Relaxed surfaces of S7Sc37Si30 (Cmm2)

Miller indices refer to the conventional cell with roughly a = 3.7 Å, b = 64.8 Å, c = 11.8 Å. A slab's termination, or an adsorbate's site, needn't be the most stable one. Unless it was free, the lattice is the bulk crystal's, which may come from another functional.

A (113) slab (28 S, 148 Sc and 120 Si atoms), relaxed in r2SCAN with the first 104 atoms held:
296
Lattice="16.1118 0 0 1.2466 32.3778 0 0 0 25.3382" pbc="T T F"
Sc 2.303 24.918 10.652
Sc 7.674 24.903 10.652
Sc 13.047 24.907 10.654
Si 4.992 25.502 10.68
Si 10.361 25.472 10.678
Si 15.726 25.502 10.673
Si 3.746 7.208 11.263
Si 9.115 7.238 11.263
Si 14.479 7.208 11.256
Sc 1.056 7.792 11.284
Sc 6.427 7.807 11.285
Sc 11.8 7.803 11.287
Sc 3.742 9.98 11.375
Sc 9.113 9.995 11.376
Sc 14.484 9.979 11.375
Si 1.057 10.568 11.399
Si 6.427 10.577 11.399
Si 11.799 10.576 11.4
Si 3.742 17.123 11.67
Si 9.113 17.123 11.671
Si 14.485 17.123 11.672
Sc 1.057 17.715 11.695
Sc 6.427 17.713 11.695
Sc 11.799 17.713 11.696
Sc 3.741 19.899 11.784
Sc 9.113 19.898 11.786
Sc 14.485 19.9 11.787
Si 1.057 20.492 11.81
Si 6.426 20.486 11.808
Si 11.8 20.487 11.811
Si 9.114 27.04 12.082
Si 3.748 27.085 12.089
Si 14.473 27.087 12.073
Sc 6.438 27.574 12.113
Sc 11.787 27.584 12.093
Sc 17.164 27.564 12.098
Sc 14.396 29.847 12.116
Sc 9.109 29.716 12.188
S 17.123 30.043 12.162
S 11.758 30.198 12.174
S 2.45 0.112 12.264
Sc 13.149 2.759 12.335
Sc 3.799 29.905 12.252
S 6.48 30.133 12.258
Sc 16.062 0.105 12.437
S 10.511 2.404 12.364
S 15.876 2.56 12.365
Sc 7.862 2.883 12.417
S 5.234 2.463 12.453
Sc 2.552 2.69 12.466
Sc 5.192 5.025 12.52
Sc 10.541 5.016 12.499
Sc 15.917 5.035 12.506
Si 2.502 5.514 12.536
Si 13.226 5.513 12.52
Si 7.867 5.559 12.533
Si 5.18 12.114 12.802
Si 10.553 12.112 12.805
Si 15.923 12.107 12.804
Sc 2.495 12.7 12.827
Sc 7.867 12.701 12.828
Sc 13.239 12.699 12.829
Sc 5.181 14.886 12.918
Sc 10.552 14.886 12.919
Sc 15.923 14.884 12.919
Si 2.495 15.476 12.942
Si 7.867 15.476 12.943
Si 13.238 15.476 12.944
Si 5.181 22.022 13.213
Si 10.553 22.023 13.215
Si 15.922 22.031 13.214
Sc 2.495 22.619 13.238
Sc 7.867 22.605 13.238
Sc 13.237 22.62 13.239
Sc 5.181 24.793 13.328
Sc 10.554 24.796 13.33
Sc 15.921 24.807 13.328
Si 13.232 25.391 13.349
Si 2.499 25.391 13.356
Si 7.868 25.361 13.354
Si 1.253 7.097 13.939
Si 6.622 7.127 13.939
Si 11.986 7.097 13.932
Sc 3.934 7.696 13.961
Sc 9.307 7.692 13.963
Sc 14.675 7.681 13.96
Sc 1.249 9.869 14.051
Sc 6.62 9.884 14.052
Sc 11.991 9.869 14.051
Si 3.934 10.466 14.075
Si 9.306 10.465 14.077
Si 14.675 10.457 14.075
Si 1.249 17.013 14.346
Si 6.62 17.012 14.347
Si 11.991 17.012 14.348
Sc 3.934 17.603 14.371
Sc 9.306 17.603 14.372
Sc 14.676 17.604 14.372
Sc 1.248 19.789 14.461
Sc 6.62 19.787 14.462
Sc 11.992 19.79 14.463
Si 3.933 20.375 14.485
Si 9.307 20.376 14.488
Si 14.676 20.381 14.486
Si 4.879 12.263 7.384
Si 10.249 12.268 7.383
Si 15.621 12.263 7.385
Si 2.186 15.745 7.529
Si 7.556 15.748 7.528
Si 12.929 15.747 7.529
Sc 2.139 12.96 7.567
Sc 7.507 12.965 7.565
Sc 12.88 12.964 7.568
Sc 4.817 15.03 7.65
Sc 10.188 15.033 7.65
Sc 15.559 15.03 7.651
Si 4.877 22.207 7.794
Si 10.244 22.195 7.79
Si 15.617 22.203 7.794
Si 2.2 25.689 7.937
Si 7.567 25.695 7.942
Si 12.94 25.669 7.93
Sc 2.138 22.905 7.978
Sc 7.509 22.906 7.978
Sc 12.879 22.89 7.975
Sc 4.843 24.978 8.059
Sc 10.203 24.96 8.058
Sc 15.582 24.969 8.057
Si 6.311 7.245 8.517
Si 0.943 7.252 8.512
Si 11.684 7.273 8.507
Si 3.513 10.704 8.562
Si 8.88 10.714 8.562
Si 14.253 10.708 8.562
Sc 3.595 7.901 8.676
Sc 8.954 7.92 8.678
Sc 14.334 7.91 8.676
Sc 0.821 10.063 8.727
Sc 6.193 10.061 8.728
Sc 11.562 10.075 8.727
Si 0.814 17.209 8.828
Si 6.183 17.209 8.827
Si 11.556 17.209 8.828
Sc 3.49 17.807 9.034
Sc 8.861 17.805 9.034
Sc 14.233 17.805 9.035
Si 3.503 20.642 8.969
Si 8.869 20.635 8.969
Si 14.246 20.638 8.973
Sc 0.81 20.026 9.127
Sc 6.176 20.024 9.124
Sc 11.549 20.023 9.127
Si 11.598 27.141 9.247
Si 6.235 27.202 9.248
Si 16.968 27.196 9.243
S 4.867 0.236 9.275
Sc 3.547 27.662 9.445
Sc 14.278 27.671 9.434
Sc 8.924 27.685 9.459
S 3.538 30.138 9.507
S 14.266 30.21 9.52
S 9.043 30.211 9.608
S 13.019 2.612 9.719
S 2.29 2.684 9.712
Si 4.988 5.622 9.69
Si 15.72 5.632 9.685
Si 10.35 5.685 9.692
Sc 16.887 29.947 9.691
Sc 2.458 0.214 9.827
S 7.794 2.605 9.806
Sc 13.03 5.151 9.845
Sc 11.618 29.788 9.753
Sc 6.341 30.127 9.771
Sc 15.639 2.859 9.91
Sc 7.677 5.136 9.868
Sc 2.299 5.16 9.858
Sc 5.096 2.674 9.974
Sc 10.371 3.011 9.983
Si 2.304 12.192 10.14
Si 7.672 12.199 10.139
Si 13.046 12.196 10.141
Sc 4.964 12.819 10.136
Sc 10.337 12.821 10.137
Sc 15.708 12.817 10.138
Sc 2.281 14.98 10.226
Sc 7.651 14.983 10.226
Sc 13.022 14.982 10.228
Si 4.983 15.601 10.278
Si 10.354 15.6 10.279
Si 15.725 15.6 10.28
Si 7.672 22.118 10.548
Sc 4.973 22.738 10.548
Sc 10.343 22.725 10.546
Sc 15.716 22.74 10.549
Si 2.303 22.125 10.55
Si 13.046 22.118 10.55
Si 1.23 26.944 14.734
Si 6.6 26.895 14.728
Si 11.961 26.965 14.72
Sc 9.288 27.452 14.75
S 14.604 29.928 14.72
S 9.214 30.09 14.745
Sc 3.945 27.424 14.767
Sc 14.656 27.441 14.765
Sc 6.58 29.568 14.817
Sc 11.897 29.745 14.762
Sc 1.254 29.784 14.844
S 3.941 30.015 14.819
S 16.026 0.006 14.92
S 7.966 2.305 14.94
S 13.357 2.468 14.926
Sc 13.504 0.001 15.019
S 2.695 2.373 15.02
Sc 10.647 2.653 14.982
Sc 16.118 2.604 15.061
Sc 5.329 2.823 15.053
Sc 8.039 4.932 15.158
Sc 13.407 4.941 15.175
Sc 2.695 4.959 15.179
Si 10.709 5.422 15.166
Si 16.091 5.441 15.182
Si 5.348 5.493 15.18
Sc 5.428 12.578 15.48
Sc 10.799 12.573 15.484
Sc 16.165 12.576 15.479
Si 2.729 11.981 15.634
Si 8.106 11.98 15.64
Si 13.474 11.969 15.639
Sc 2.742 14.795 15.575
Sc 8.115 14.794 15.576
Sc 13.485 14.791 15.576
Si 5.42 15.39 15.781
Si 10.793 15.388 15.782
Si 16.161 15.39 15.781
Sc 5.42 22.465 15.895
Sc 10.792 22.483 15.894
Sc 16.159 22.485 15.895
Si 2.725 21.869 16.049
Sc 2.716 24.675 15.971
Sc 8.095 24.678 15.979
Sc 13.459 24.709 15.981
Si 8.102 21.867 16.052
Si 13.47 21.881 16.053
Si 5.389 25.242 16.186
Si 10.757 25.286 16.177
Si 16.121 25.291 16.176
Sc 1.457 7.638 16.593
Sc 6.836 7.634 16.601
Sc 12.199 7.599 16.599
Sc 4.099 9.787 16.674
Sc 9.471 9.761 16.666
Sc 14.838 9.757 16.667
Si 4.129 7.024 16.77
Si 9.497 6.978 16.756
Si 14.861 6.971 16.754
Si 1.362 10.419 16.816
Si 6.742 10.419 16.819
Si 12.111 10.399 16.816
Sc 1.417 17.554 16.972
Sc 6.789 17.55 16.974
Sc 12.159 17.555 16.973
Si 4.047 16.842 17.085
Si 9.42 16.841 17.086
Si 14.789 16.843 17.085
Sc 4.099 19.614 17.054
Sc 9.474 19.614 17.055
Sc 14.839 19.619 17.055
Si 1.358 20.315 17.229
Si 6.733 20.31 17.232
Si 12.103 20.319 17.231
Sc 4.051 29.438 17.199
Sc 9.306 29.523 17.151
Sc 14.837 29.676 17.224
Sc 6.719 27.364 17.348
Sc 12.315 32.29 17.251
Sc 13.594 2.522 17.442
Sc 8.054 2.685 17.385
Sc 2.803 2.764 17.44
Sc 1.353 27.358 17.381
Sc 12.086 27.378 17.354
S 6.678 29.887 17.44
Si 4.002 26.756 17.474
Si 9.367 26.82 17.453
Si 14.741 26.859 17.463
S 1.429 29.818 17.489
S 11.972 29.863 17.476
S 5.432 2.3 17.644
S 14.742 32.276 17.61
S 10.722 2.313 17.676
S 0.182 2.36 17.695
Sc 5.463 4.824 17.753
Sc 10.831 4.803 17.756
Sc 16.211 4.823 17.784
Si 13.487 5.31 17.913
Si 2.748 5.415 17.931
Si 8.113 5.352 17.906

A (113) slab (28 S, 148 Sc and 120 Si atoms), relaxed in r2SCAN with the first 124 atoms held:
296
Lattice="16.1118 0 0 1.2466 32.3778 0 0 0 25.0289" pbc="T T F"
Si 1.249 17.013 10.54
Si 6.62 17.012 10.541
Si 11.991 17.012 10.542
Sc 3.934 17.603 10.565
Sc 9.306 17.603 10.566
Sc 14.676 17.604 10.566
Sc 1.248 19.789 10.655
Sc 6.62 19.787 10.656
Sc 11.992 19.79 10.657
Si 3.933 20.375 10.679
Si 9.307 20.376 10.682
Si 14.676 20.381 10.681
Si 11.98 26.976 10.943
Si 6.621 26.929 10.952
Si 1.255 26.974 10.959
Sc 3.945 27.463 10.983
Sc 9.294 27.473 10.964
Sc 14.671 27.453 10.968
Sc 11.903 29.736 10.986
S 14.629 29.932 11.032
S 9.265 30.088 11.044
S 16.068 0.002 11.134
Sc 6.615 29.605 11.058
Sc 1.306 29.794 11.123
S 3.987 30.022 11.128
S 8.018 2.293 11.234
S 13.383 2.449 11.235
Sc 10.656 2.648 11.205
S 2.74 2.352 11.323
Sc 16.171 2.579 11.336
Sc 5.369 2.772 11.288
Sc 14.815 32.372 11.307
Sc 2.698 4.914 11.39
Sc 8.047 4.905 11.37
Sc 13.424 4.925 11.376
Si 5.374 5.448 11.403
Si 10.733 5.402 11.39
Si 16.12 5.403 11.406
Si 2.686 12.003 11.672
Si 8.06 12.002 11.675
Si 13.429 11.996 11.674
Sc 5.373 12.59 11.698
Sc 10.745 12.588 11.699
Sc 16.113 12.589 11.697
Sc 2.688 14.775 11.788
Sc 8.059 14.775 11.789
Sc 13.429 14.773 11.789
Si 5.374 15.365 11.813
Si 10.745 15.365 11.814
Si 16.114 15.365 11.812
Si 2.688 21.911 12.084
Si 8.059 21.913 12.085
Si 13.429 21.92 12.084
Sc 5.373 22.494 12.108
Sc 10.744 22.509 12.109
Sc 16.114 22.509 12.108
Sc 2.688 24.682 12.198
Sc 8.061 24.685 12.201
Sc 13.428 24.697 12.198
Si 5.375 25.251 12.224
Si 10.739 25.281 12.219
Si 16.118 25.28 12.227
Si 4.128 7.016 12.809
Si 9.493 6.986 12.802
Si 14.871 6.986 12.81
Sc 1.441 7.585 12.831
Sc 6.814 7.582 12.833
Sc 12.182 7.57 12.83
Sc 4.127 9.773 12.922
Sc 9.498 9.758 12.922
Sc 14.868 9.758 12.921
Si 12.182 10.347 12.945
Si 1.441 10.355 12.946
Si 6.813 10.354 12.947
Si 4.127 16.901 13.217
Si 9.498 16.902 13.218
Si 14.867 16.902 13.216
Sc 1.441 17.492 13.241
Sc 6.813 17.492 13.242
Sc 12.183 17.494 13.242
Sc 4.127 19.676 13.332
Sc 9.499 19.679 13.333
Sc 14.867 19.678 13.331
Si 1.44 20.264 13.355
Si 6.814 20.265 13.358
Si 12.183 20.271 13.357
Si 4.127 26.819 13.628
Si 9.486 26.866 13.619
Si 14.874 26.863 13.635
Sc 12.177 27.343 13.644
Sc 6.801 27.363 13.64
Sc 1.452 27.352 13.659
Sc 4.122 29.495 13.734
Sc 9.41 29.626 13.662
S 12.136 29.821 13.709
S 6.771 29.977 13.72
Sc 14.924 29.683 13.799
S 1.494 29.911 13.804
S 14.822 32.269 13.81
S 5.525 2.182 13.91
S 10.89 2.338 13.911
Sc 8.163 2.537 13.881
S 0.247 2.241 13.999
Sc 13.678 2.468 14.012
Sc 2.876 2.662 13.964
Sc 5.554 4.794 14.046
Sc 12.322 32.262 13.983
Sc 0.205 4.803 14.066
Sc 10.931 4.814 14.052
Si 2.881 5.337 14.079
Si 8.24 5.291 14.067
Si 13.627 5.292 14.082
Si 10.936 11.885 14.35
Si 16.305 11.892 14.349
Si 5.567 11.891 14.351
Sc 2.88 12.48 14.374
Sc 8.252 12.477 14.376
Sc 13.62 12.478 14.373
Sc 5.566 14.664 14.465
Sc 10.936 14.662 14.465
Sc 16.306 14.664 14.464
Si 2.88 15.255 14.489
Si 8.252 15.254 14.49
Si 13.621 15.254 14.489
Si 3.823 7.125 7.383
Si 14.568 7.133 7.381
Si 9.196 7.154 7.374
Si 1.135 10.613 7.532
Si 6.502 10.628 7.527
Si 11.876 10.62 7.531
Sc 1.101 7.831 7.575
Sc 11.839 7.842 7.573
Sc 6.459 7.85 7.575
Sc 3.768 9.904 7.653
Sc 9.137 9.922 7.65
Sc 14.508 9.906 7.653
Si 3.821 17.067 7.799
Si 9.193 17.067 7.8
Si 14.563 17.069 7.801
Si 1.136 20.548 7.942
Si 6.504 20.541 7.94
Si 11.878 20.543 7.942
Sc 1.08 17.771 7.97
Sc 6.45 17.767 7.97
Sc 11.822 17.769 7.971
Sc 3.765 19.831 8.057
Sc 9.137 19.83 8.059
Sc 14.51 19.834 8.059
S 2.382 0.108 8.16
Si 9.208 26.984 8.211
Si 3.841 27.09 8.233
Si 14.579 27.054 8.215
Sc 1.121 27.564 8.348
Sc 11.843 27.56 8.346
Sc 6.485 27.58 8.364
S 17.168 30.021 8.382
S 11.792 30.075 8.387
S 6.563 30.081 8.47
S 10.529 2.496 8.596
S 15.915 2.569 8.59
Si 2.494 5.512 8.561
Si 13.226 5.524 8.561
Si 7.855 5.577 8.568
Sc 9.136 29.628 8.634
Sc 14.419 29.774 8.573
Sc 3.848 29.968 8.648
Sc 16.086 0.1 8.698
S 5.304 2.488 8.684
Sc 5.183 5.018 8.737
Sc 10.536 5.035 8.715
Sc 15.915 5.042 8.725
Sc 2.605 2.55 8.848
Sc 13.152 2.749 8.78
Si 5.128 12.086 8.83
Si 10.505 12.084 8.833
Si 15.874 12.079 8.83
Sc 7.881 2.899 8.856
Sc 2.435 12.683 9.036
Sc 7.807 12.684 9.039
Sc 13.181 12.681 9.038
Si 2.447 15.511 8.976
Si 7.82 15.51 8.977
Si 13.19 15.51 8.977
Sc 5.125 14.9 9.131
Sc 10.497 14.9 9.132
Sc 15.867 14.898 9.131
Si 5.134 21.998 9.244
Si 10.508 21.996 9.245
Si 15.879 22.006 9.244
Si 2.474 25.433 9.396
Si 7.833 25.384 9.397
Si 13.21 25.412 9.39
Sc 2.443 22.6 9.452
Sc 7.813 22.58 9.45
Sc 13.185 22.596 9.452
Sc 5.132 24.804 9.545
Sc 10.506 24.794 9.555
Sc 15.876 24.814 9.551
Si 1.256 7.068 10.148
Si 6.62 7.112 10.148
Si 11.988 7.084 10.141
Sc 3.917 7.703 10.136
Sc 9.289 7.702 10.138
Sc 14.662 7.689 10.139
Sc 1.23 9.854 10.231
Sc 6.6 9.872 10.229
Sc 11.973 9.857 10.231
Si 3.93 10.48 10.281
Si 9.304 10.481 10.282
Si 14.674 10.473 10.282
Si 10.937 21.792 14.748
Si 16.306 21.782 14.748
Si 5.568 21.782 14.75
Sc 2.899 22.389 14.8
Sc 8.269 22.407 14.8
Sc 13.637 22.408 14.799
Sc 5.583 24.555 14.894
Sc 10.951 24.578 14.888
Sc 16.32 24.556 14.888
Si 2.88 25.146 14.884
Si 8.247 25.178 14.875
Si 13.618 25.182 14.885
Sc 4.366 7.479 15.479
Sc 9.732 7.45 15.48
Sc 15.101 7.482 15.472
Si 1.66 6.896 15.636
Si 7.029 6.86 15.628
Si 12.394 6.851 15.627
Sc 1.685 9.691 15.58
Sc 7.056 9.676 15.579
Sc 12.423 9.672 15.58
Si 4.365 10.274 15.788
Si 9.733 10.262 15.787
Si 15.101 10.273 15.785
Sc 4.375 17.364 15.899
Sc 9.745 17.368 15.899
Sc 15.114 17.366 15.898
Sc 1.692 19.579 15.991
Sc 7.065 19.582 15.994
Sc 12.43 19.584 15.992
Si 1.68 16.756 16.053
Si 7.053 16.756 16.053
Si 12.422 16.756 16.053
Sc 6.84 29.433 16.121
Si 4.37 20.175 16.199
Si 9.74 20.184 16.199
Si 15.105 20.179 16.197
Sc 1.594 29.354 16.179
Sc 12.393 29.58 16.202
Sc 9.843 32.171 16.182
Sc 5.593 2.572 16.34
Sc 4.313 27.23 16.291
Sc 9.677 27.238 16.288
Sc 15.058 27.217 16.317
Sc 11.124 2.416 16.409
Sc 0.343 2.653 16.404
Si 6.998 26.715 16.45
S 9.517 29.744 16.394
S 15.084 29.707 16.429
S 4.223 29.783 16.364
Si 1.638 26.673 16.459
Si 12.369 26.744 16.464
S 2.968 2.184 16.576
S 8.256 2.201 16.596
S 13.822 2.247 16.639
S 12.274 32.167 16.574
Sc 2.999 4.708 16.658
Sc 8.362 4.692 16.659
Sc 13.743 4.713 16.693
Si 5.644 5.241 16.796
Si 11.015 5.197 16.798
Si 0.279 5.301 16.821
Sc 5.736 12.438 16.973
Sc 11.102 12.435 16.972
Sc 16.474 12.438 16.971
Si 2.995 11.729 17.092
Si 8.366 11.721 17.09
Si 13.732 11.724 17.089
Sc 3.05 14.501 17.062
Sc 8.421 14.497 17.061
Sc 13.79 14.498 17.06
Si 5.68 15.2 17.232
Si 11.049 15.199 17.231
Si 16.419 15.2 17.231
Sc 5.733 22.349 17.38
Sc 16.473 22.336 17.382
Sc 11.102 22.364 17.374
Sc 8.398 24.428 17.448
Si 2.997 21.631 17.504
Si 8.367 21.646 17.5
Si 13.732 21.643 17.498
Sc 3.034 24.405 17.457
Sc 13.762 24.424 17.456
Si 5.669 25.124 17.649
Si 11.036 25.141 17.646
Si 16.411 25.098 17.657

A (152) slab (28 S, 148 Sc and 120 Si atoms), relaxed in r2SCAN with the first 114 atoms held:
296
Lattice="13.8796 0 0 4.8236 33.2708 0 0 0 27.6721" pbc="T T F"
Sc 12.985 5.846 11.569
Sc 1.733 8.043 11.559
Si 13.248 23.89 11.643
Sc 11.32 10.825 11.703
Sc 13.955 13.075 11.711
Si 7.262 30.679 11.669
S 5.032 0.41 11.831
Si 11.584 28.959 11.799
S 7.667 2.913 11.899
Sc 9.649 15.883 11.851
Sc 12.285 18.131 11.859
S 10.416 5.308 12.015
Sc 7.98 20.952 12.004
Sc 10.613 23.199 12.01
Si 8.689 10.121 12.069
Si 12.991 8.449 12.198
Si 7.016 15.185 12.218
Sc 6.31 26.021 12.157
Sc 8.944 28.271 12.163
Sc 2.349 0.104 12.26
Sc 4.627 31.042 12.289
Si 11.32 13.521 12.35
Si 5.346 20.254 12.37
Sc 5.248 2.761 12.533
Si 9.649 18.584 12.501
Si 3.676 25.319 12.521
Sc 7.786 5.408 12.575
Sc 10.368 7.807 12.584
Sc 6.05 10.569 12.706
Sc 8.685 12.819 12.715
Si 7.98 23.654 12.654
Si 15.885 30.389 12.674
Si 6.305 28.719 12.801
S 13.649 0.319 12.879
Sc 4.382 15.639 12.861
Sc 7.016 17.887 12.867
S 5.032 5.174 12.975
Sc 16.591 20.708 13.012
Sc 5.347 22.957 13.02
Si 3.41 9.88 13.071
Si 7.728 8.162 13.199
Si 15.627 14.948 13.228
Sc 14.92 25.764 13.161
Sc 17.557 28.017 13.17
Sc 13.262 30.786 13.309
Sc 15.879 32.994 13.296
Si 6.05 13.27 13.356
Si 13.955 20.012 13.378
Sc 2.349 5.251 13.496
Si 4.382 18.342 13.51
Si 12.285 25.076 13.528
Sc 5.08 7.577 13.583
Sc 14.663 10.337 13.719
Sc 3.416 12.576 13.723
Si 16.592 23.406 13.661
Si 10.622 30.19 13.696
Si 14.922 28.446 13.806
S 8.487 0 13.937
Sc 12.991 15.4 13.868
Sc 15.626 17.647 13.875
S 13.649 4.779 13.951
Sc 11.32 20.466 14.019
Sc 13.955 22.713 14.026
Si 12.028 9.666 14.09
Si 2.438 7.922 14.195
Si 10.354 14.707 14.233
Sc 9.65 25.536 14.171
Sc 12.285 27.772 14.176
Sc 7.974 30.537 14.304
Si 14.662 13.035 14.366
Si 8.685 19.771 14.385
Sc 10.68 32.928 14.391
Si 12.991 18.1 14.517
Si 7.015 24.843 14.538
Sc 11.056 5.12 14.592
Sc 13.683 7.317 14.582
Sc 9.391 10.098 14.726
Sc 12.026 12.349 14.734
Si 11.319 23.164 14.666
Si 5.333 29.953 14.692
Si 9.654 28.233 14.822
S 5.738 2.187 14.922
Sc 7.719 15.157 14.874
Sc 10.355 17.405 14.882
S 7.926 32.955 14.854
S 8.487 4.582 15.038
Sc 6.051 20.225 15.028
Sc 8.684 22.472 15.033
Si 6.76 9.394 15.092
Si 11.062 7.723 15.222
Si 5.086 14.458 15.241
Sc 4.381 25.294 15.18
Sc 7.014 27.544 15.186
Sc 16.577 30.315 15.312
Sc 5.243 32.649 15.283
Si 9.39 12.795 15.373
Si 3.417 19.528 15.394
Si 7.72 17.858 15.524
Si 15.626 24.593 15.545
Sc 3.319 2.034 15.556
Sc 5.857 4.681 15.598
Sc 8.438 7.081 15.607
Sc 4.12 9.842 15.73
Sc 6.756 12.092 15.738
Si 6.051 22.928 15.677
Si 13.956 29.663 15.697
Si 4.375 27.992 15.824
Sc 2.453 14.913 15.884
Sc 5.086 17.161 15.89
S 16.543 32.863 15.902
S 3.103 4.447 15.998
Sc 14.661 19.981 16.035
Sc 3.418 22.231 16.043
Si 1.481 9.153 16.094
Sc 5.978 6.922 7.914
Si 2.036 11.098 7.932
Sc 4.601 11.886 7.855
S 3.576 6.364 8.004
Sc 2.947 16.921 7.99
Si 6.245 9.617 8.067
Si 14.264 16.146 8.083
Sc 15.159 21.968 8.135
Si 4.593 14.71 8.217
Si 12.597 21.199 8.234
Sc 13.485 27.003 8.275
Si 2.928 19.763 8.369
Si 10.926 26.254 8.386
Sc 11.846 31.953 8.392
S 9.331 3.772 8.498
Si 15.143 24.813 8.515
Sc 3.631 8.869 8.613
Si 9.264 31.362 8.557
Sc 15.88 13.821 8.721
Si 13.48 29.824 8.702
S 6.82 1.144 8.759
Sc 9.33 1.342 8.82
Sc 1.098 6.549 8.849
Sc 13.291 11.566 8.761
Sc 11.624 16.612 8.89
Sc 14.215 18.863 8.87
S 12.418 6.043 9.026
Si 14.861 9.241 9.04
Si 10.693 10.78 8.952
Sc 9.955 21.67 9.041
Sc 12.544 23.915 9.015
Si 9.033 15.852 9.11
Si 13.189 14.32 9.184
Sc 8.285 26.721 9.198
Sc 10.865 28.948 9.183
Si 11.524 19.375 9.342
Si 7.363 20.916 9.26
Sc 6.63 31.707 9.305
Si 5.692 25.972 9.409
Sc 4.33 0.689 9.458
Si 9.858 24.43 9.498
Sc 7.072 3.498 9.596
Sc 12.296 8.527 9.588
Sc 8.016 11.251 9.608
Si 8.195 29.473 9.645
Si 17.915 31.037 9.552
Sc 9.834 6.009 9.715
Sc 10.591 13.518 9.727
Sc 6.335 16.311 9.746
S 1.731 0.913 9.826
Sc 8.921 18.579 9.88
Sc 4.665 21.372 9.894
S 7.045 5.946 9.987
Sc 7.256 23.641 10.035
Sc 16.878 26.419 10.042
Si 9.657 8.929 10.061
Si 5.358 10.648 10.055
Si 7.964 14.044 10.229
Si 3.692 15.687 10.2
Sc 5.587 28.676 10.184
Sc 15.214 31.447 10.197
Si 15.904 20.74 10.347
Si 6.292 19.115 10.387
Sc 13.138 0.285 10.467
Sc 4.298 5.998 10.547
Sc 6.993 8.368 10.549
Si 4.627 24.173 10.54
Si 14.238 25.795 10.491
Sc 2.689 11.108 10.683
Sc 5.313 13.354 10.682
Si 16.842 29.209 10.685
Si 12.566 30.883 10.68
Sc 14.905 16.163 10.828
Sc 3.641 18.406 10.835
S 10.546 0.697 10.866
S 1.716 5.473 11.007
Sc 13.238 21.221 10.978
Sc 15.86 23.461 10.981
Si 13.959 10.386 11.08
Sc 11.569 26.273 11.131
Sc 14.197 28.507 11.131
Si 4.356 8.674 11.202
Si 12.294 15.42 11.216
Sc 9.895 31.25 11.266
Sc 7.733 0.358 11.392
Si 2.691 13.77 11.357
Si 10.627 20.48 11.367
Si 14.899 18.831 11.508
Si 8.956 25.55 11.525
Si 5.782 7.472 16.207
Si 13.719 14.223 16.235
Sc 12.997 25.005 16.205
Sc 15.631 27.264 16.208
Sc 11.328 29.998 16.296
Sc 13.943 32.257 16.274
Si 4.109 12.563 16.374
Si 12.048 19.279 16.387
Sc 14.271 4.5 16.528
Si 16.321 17.631 16.526
Si 10.377 24.333 16.538
Sc 3.159 6.862 16.61
Si 14.652 22.685 16.68
Si 8.664 29.463 16.738
Sc 12.751 9.603 16.762
Sc 15.374 11.83 16.765
Si 12.974 27.698 16.817
Sc 11.094 14.651 16.908
Sc 13.71 16.89 16.915
S 11.349 32.528 16.857
S 11.617 4.204 17
Sc 9.425 19.701 17.058
Sc 12.039 21.943 17.069
Si 14.361 7.208 17.233
Si 10.101 8.916 17.208
Sc 7.754 24.745 17.196
Sc 10.345 26.999 17.218
Sc 9.048 4.56 17.419
Si 12.711 12.321 17.396
Si 8.441 13.943 17.353
Sc 6.033 29.806 17.447
Si 11.044 17.369 17.546
Si 6.773 18.994 17.506
Sc 8.736 32.177 17.466
Sc 11.705 6.673 17.694
Sc 7.479 9.447 17.706
Si 9.373 22.415 17.691
Si 5.102 24.047 17.661
Sc 10.073 11.698 17.847
Si 7.691 27.454 17.814
Si 17.273 29.139 17.829
Sc 5.811 14.471 17.861
S 5.807 32.321 17.941
S 3.828 1.501 18.01
Sc 8.403 16.738 17.997
Sc 4.144 19.529 18.014
Sc 1.404 1.488 18.137
S 6.529 3.996 18.064
Sc 6.731 21.789 18.144
Sc 17.056 31.821 18.077
Si 4.863 8.652 18.236
Sc 16.347 24.576 18.171
Si 9.027 7.09 18.337
Sc 5.029 26.836 18.274
Sc 14.629 29.546 18.298
Sc 3.852 4.099 18.372
Si 3.209 13.68 18.395
Si 7.372 12.145 18.483
Sc 6.428 6.418 18.582
Si 5.703 17.191 18.631
Si 15.422 18.735 18.553
Sc 2.188 9.159 18.709
Sc 4.778 11.393 18.701
Si 13.749 23.781 18.719
Si 4.033 22.248 18.788
Si 12.03 28.833 18.826
Sc 14.402 14.198 18.873
Sc 3.11 16.442 18.854
Si 16.221 27.301 18.946
S 14.561 32.054 18.861
S 1.234 3.771 19.005
Sc 12.732 19.244 19.026
Sc 15.318 21.493 19.01
Sc 11.99 31.545 19.032
Si 13.451 8.276 19.199
Sc 11.052 24.283 19.177
Sc 13.618 26.536 19.156
Si 3.797 6.759 19.317
Si 11.808 13.301 19.374
Sc 9.285 29.293 19.397
Sc 1.244 6.187 19.53
Si 2.137 11.86 19.509
Si 10.139 18.342 19.525
Sc 13.457 11.106 19.614
Si 14.35 16.911 19.66
Si 8.464 23.381 19.671
Sc 11.789 16.14 19.759
Si 12.675 21.957 19.817
Si 6.742 28.311 19.79
S 9.654 31.716 19.832
Sc 10.114 21.18 19.904
Sc 8.421 26.2 20.04
Si 10.987 27.013 19.966
